Relaxed structures: P4/mmm CoPt(001) on P-3m1 SnS2(0001)

5 cells of CoPt(001) on 3 of SnS2(0001), with [110] along [11-20]; the film is strained by +0.8% and −3.0% in the plane and +1.2% along its normal. The learned potential PET-MAD placed the film on the substrate, for up to three pairs of terminations. DFT then relaxed up to 6 Å on each side of the interface, with the rest of the substrate held and the rest of the film rigid, and the same atoms of each slab alone.

The interface (20 Co, 20 Pt, 24 S and 12 Sn atoms), relaxed in r2SCAN+rVV10:
76
Lattice="3.6639 0 0 -1.832 9.5192 0 0 0 50.4" pbc="T T F"
S 1.834 1.06 7.102
S 0.002 4.234 7.102
S 1.834 7.407 7.102
Sn 0.002 0.003 8.566
Sn 1.834 3.176 8.566
Sn 0.002 6.349 8.566
S 0 2.118 10.03
S 1.832 5.292 10.03
S 0 8.465 10.03
S 1.832 1.058 13.027
S 0 4.231 13.027
S 1.832 7.404 13.027
Sn 0 0 14.491
Sn 1.832 3.173 14.491
Sn 0 6.346 14.491
S 0 2.115 15.954
S 1.832 5.288 15.954
S 0 8.461 15.954
S 1.832 1.058 18.955
S 0 4.231 18.955
S 1.832 7.404 18.955
Sn 0 0 20.419
Sn 1.832 3.173 20.419
Sn 0 6.346 20.419
S 0 2.115 21.882
S 1.832 5.288 21.882
S 0 8.461 21.882
S 1.825 1.107 24.64
S 1.819 7.387 24.852
S -0.013 4.319 24.959
Sn -0.007 0.078 26.112
Sn 1.819 3.127 26.283
Sn -0.013 6.444 26.425
S 1.804 4.9 28.741
S -0.018 2.184 28.801
S 1.8 8.172 28.911
Co -0.025 4.305 30.017
Co -0.028 0.513 30.24
Co 1.808 2.476 30.152
Co 1.805 6.419 30.259
Co -0.029 8.226 30.261
Pt 1.803 4.408 32.037
Pt 1.804 0.608 32.084
Pt -0.027 2.508 32.069
Pt -0.028 6.301 32.068
Pt 1.804 8.219 32.167
Co 1.804 2.513 33.945
Co -0.027 4.417 33.935
Co -0.028 0.628 33.969
Co 1.805 6.281 33.958
Co -0.028 8.204 33.976
Pt 1.805 0.603 35.835
Pt -0.027 2.506 35.835
Pt 1.805 4.41 35.835
Pt -0.027 6.314 35.835
Pt 1.805 8.218 35.835
Co -0.027 0.603 37.714
Co 1.805 2.506 37.714
Co -0.027 4.41 37.714
Co 1.805 6.314 37.714
Co -0.027 8.218 37.714
Pt 1.805 0.603 39.593
Pt -0.027 2.506 39.593
Pt 1.805 4.41 39.593
Pt -0.027 6.314 39.593
Pt 1.805 8.218 39.593
Co -0.027 0.603 41.471
Co 1.805 2.506 41.471
Co -0.027 4.41 41.471
Co 1.805 6.314 41.471
Co -0.027 8.218 41.471
Pt 1.805 0.603 43.35
Pt -0.027 2.506 43.35
Pt 1.805 4.41 43.35
Pt -0.027 6.314 43.35
Pt 1.805 8.218 43.35

The strained slab of P4/mmm CoPt(001) alone (20 Co and 20 Pt atoms), relaxed in r2SCAN+rVV10:
40
Lattice="3.6639 0 0 -1.832 9.5192 0 0 0 26.88" pbc="T T F"
Co -0.027 0.614 6.906
Co 1.805 2.518 6.906
Co -0.027 4.422 6.906
Co 1.805 6.326 6.906
Co -0.027 8.23 6.906
Pt 1.805 0.614 8.748
Pt -0.027 2.518 8.748
Pt 1.805 4.422 8.748
Pt -0.027 6.326 8.748
Pt 1.805 8.23 8.748
Co -0.027 0.614 10.617
Co 1.805 2.518 10.617
Co -0.027 4.422 10.617
Co 1.805 6.326 10.617
Co -0.027 8.23 10.617
Pt 1.805 0.614 12.501
Pt -0.027 2.518 12.501
Pt 1.805 4.422 12.501
Pt -0.027 6.326 12.501
Pt 1.805 8.23 12.501
Co -0.027 0.614 14.379
Co 1.805 2.518 14.379
Co -0.027 4.422 14.379
Co 1.805 6.326 14.379
Co -0.027 8.23 14.379
Pt 1.805 0.614 16.258
Pt -0.027 2.518 16.258
Pt 1.805 4.422 16.258
Pt -0.027 6.326 16.258
Pt 1.805 8.23 16.258
Co -0.027 0.614 18.137
Co 1.805 2.518 18.137
Co -0.027 4.422 18.137
Co 1.805 6.326 18.137
Co -0.027 8.23 18.137
Pt 1.805 0.614 20.015
Pt -0.027 2.518 20.015
Pt 1.805 4.422 20.015
Pt -0.027 6.326 20.015
Pt 1.805 8.23 20.015
